Relaxed structures: CsGeO6I

In CsGeO6I, every I atom was replaced by Cl or Br. Each began in the structure of CsGeO6I, and the atoms and the lattice relaxed within its symmetry.

CsGeO6I (P312), relaxed in LDA (GPAW):
{"group": "P312", "cell": {"a": 5.063, "c": 6.64}, "sites": [["Cs", "1a", 0, 0, 0], ["Ge", "1d", "1/3", "2/3", 0.5], ["I", "1f", "2/3", "1/3", 0.5], ["O", "6l", 0.0038, 0.3849, 0.6642]]}

CsGeO6I (P312), relaxed in vdW-DF3-opt2 (Quantum ESPRESSO):
{"group": "P312", "cell": {"a": 5.094, "c": 6.785}, "sites": [["Cs", "1a", 0, 0, 0], ["Ge", "1d", "1/3", "2/3", 0.5], ["I", "1f", "2/3", "1/3", 0.5], ["O", "6l", 0.3835, 0.0004, 0.6611]]}

CsGeO6I (P312), relaxed in AM05 (SIESTA):
{"group": "P312", "cell": {"a": 5.153, "c": 6.844}, "sites": [["Cs", "1a", 0, 0, 0], ["Ge", "1d", "1/3", "2/3", 0.5], ["I", "1f", "2/3", "1/3", 0.5], ["O", "6l", 0.0034, 0.3867, 0.6634]]}

CsGeO6Cl (P312), relaxed in LDA (GPAW):
{"group": "P312", "cell": {"a": 4.714, "c": 6.581}, "sites": [["Cl", "1f", "2/3", "1/3", 0.5], ["Cs", "1a", 0, 0, 0], ["Ge", "1d", "1/3", "2/3", 0.5], ["O", "6l", 0.3929, 0.0335, 0.6501]]}

CsGeO6Cl (P312), relaxed in vdW-DF3-opt2 (Quantum ESPRESSO):
{"group": "P312", "cell": {"a": 4.788, "c": 6.735}, "sites": [["Cl", "1f", "2/3", "1/3", 0.5], ["Cs", "1a", 0, 0, 0], ["Ge", "1d", "1/3", "2/3", 0.5], ["O", "6l", 0.3917, 0.0307, 0.6498]]}

CsGeO6Br (P312), relaxed in PBEsol (VASP) (doubtful: two programs disagree under PBEsol):
{"group": "P312", "cell": {"a": 4.914, "c": 6.775}, "sites": [["Br", "1f", "2/3", "1/3", 0.5], ["Cs", "1a", 0, 0, 0], ["Ge", "1d", "1/3", "2/3", 0.5], ["O", "6l", 0.3879, 0.0143, 0.6555]]}

CsGeO6Br (P312), relaxed in LDA (GPAW):
{"group": "P312", "cell": {"a": 4.883, "c": 6.635}, "sites": [["Br", "1f", "2/3", "1/3", 0.5], ["Cs", "1a", 0, 0, 0], ["Ge", "1d", "1/3", "2/3", 0.5], ["O", "6l", 0.3859, 0.0124, 0.6586]]}

CsGeO6Br (P312), relaxed in vdW-DF3-opt2 (Quantum ESPRESSO):
{"group": "P312", "cell": {"a": 4.951, "c": 6.785}, "sites": [["Br", "1f", "2/3", "1/3", 0.5], ["Cs", "1a", 0, 0, 0], ["Ge", "1d", "1/3", "2/3", 0.5], ["O", "6l", 0.3857, 0.0114, 0.6573]]}

CsGeO6Br (P312), relaxed in HSE06 (VASP):
{"group": "P312", "cell": {"a": 4.878, "c": 6.883}, "sites": [["Br", "1f", "2/3", "1/3", 0.5], ["Cs", "1a", 0, 0, 0], ["Ge", "1d", "1/3", "2/3", 0.5], ["O", "6l", 0.3895, 0.0175, 0.6494]]}

CsGeO6Br (P312), relaxed in AM05 (SIESTA):
{"group": "P312", "cell": {"a": 4.973, "c": 6.834}, "sites": [["Br", "1f", "2/3", "1/3", 0.5], ["Cs", "1a", 0, 0, 0], ["Ge", "1d", "1/3", "2/3", 0.5], ["O", "6l", 0.3874, 0.0126, 0.6574]]}

CsGeO6Br (P312), held on the lattice of CsGeO6I, relaxed in r2SCAN (VASP) (doubtful: two programs disagree under PBEsol):
{"group": "P312", "cell": {"a": 5.042, "c": 6.87}, "sites": [["Br", "1f", "2/3", "1/3", 0.5], ["Cs", "1a", 0, 0, 0], ["Ge", "1d", "1/3", "2/3", 0.5], ["O", "6l", 0.3943, 0.0152, 0.6523]]}

CsGeO6Br (P312), held on the lattice of CsGeO6I, relaxed in PBEsol (VASP) (doubtful: two programs disagree under PBEsol):
{"group": "P312", "cell": {"a": 5.063, "c": 6.791}, "sites": [["Br", "1f", "2/3", "1/3", 0.5], ["Cs", "1a", 0, 0, 0], ["Ge", "1d", "1/3", "2/3", 0.5], ["O", "6l", 0.3953, 0.015, 0.6555]]}

CsGeO6Br (P312), held on the lattice of CsGeO6I, relaxed in LDA (GPAW):
{"group": "P312", "cell": {"a": 5.063, "c": 6.638}, "sites": [["Br", "1f", "2/3", "1/3", 0.5], ["Cs", "1a", 0, 0, 0], ["Ge", "1d", "1/3", "2/3", 0.5], ["O", "6l", 0.3951, 0.0128, 0.6587]]}

CsGeO6Br (P312), held on the lattice of CsGeO6I, relaxed in vdW-DF3-opt2 (Quantum ESPRESSO):
{"group": "P312", "cell": {"a": 5.094, "c": 6.784}, "sites": [["Br", "1f", "2/3", "1/3", 0.5], ["Cs", "1a", 0, 0, 0], ["Ge", "1d", "1/3", "2/3", 0.5], ["O", "6l", 0.3926, 0.0117, 0.6577]]}

CsGeO6Br (P312), held on the lattice of CsGeO6I, relaxed in HSE06 (VASP):
{"group": "P312", "cell": {"a": 5.029, "c": 6.889}, "sites": [["Br", "1f", "2/3", "1/3", 0.5], ["Cs", "1a", 0, 0, 0], ["Ge", "1d", "1/3", "2/3", 0.5], ["O", "6l", 0.397, 0.0187, 0.6494]]}
